Relaxed point defects in InSbNi6 (I4/mmm)

Each is one defect in a periodic cell, named by the atoms that it adds and removes. Nearby atoms may have rearranged, and its site needn't be the most stable one. Unless it was free, the lattice is the bulk crystal's, which may come from another functional.

One interstitial H atom (HIn4Ni24Sb4, net moment 2.6 μB), relaxed in r2SCAN with the lattice free:
33
Lattice="3.6906 3.6906 0 3.6895 -3.6895 0 -5.5343 5.5343 -14.8506" pbc="T T T"
In -1.841 1.853 -12.993
Ni -3.686 3.697 -12.968
Ni 0.004 3.698 -12.992
In -1.841 5.543 -12.993
Ni 0.004 1.853 -11.119
Ni -1.84 3.697 -11.119
Ni 1.849 3.698 -11.119
Ni 0.005 5.543 -11.119
Ni 0.004 0.008 -9.359
Ni 0.004 3.698 -9.363
Sb -1.841 1.853 -9.234
Sb 1.849 1.853 -9.236
Ni 0.004 1.853 -7.435
Ni -1.84 3.698 -7.435
Ni 1.849 3.698 -7.435
Ni 0.004 5.543 -7.435
Sb 0.004 0.008 -5.636
Sb 0.004 3.698 -5.635
Ni -1.841 1.853 -5.512
Ni 1.849 1.853 -5.508
Ni 1.849 0.008 -3.752
Ni 0.004 1.853 -3.752
Ni 3.694 1.854 -3.752
Ni 1.85 3.698 -3.752
Ni 1.848 -1.837 -1.903
In 0.004 0.008 -1.878
In 3.694 0.008 -1.878
Ni 1.849 1.853 -1.879
H 1.848 -1.837 -0.01
Ni 3.714 -1.836 -0.01
Ni 1.849 0.029 -0.01
Ni 5.539 -0.012 -0.01
Ni 3.673 1.853 -0.01
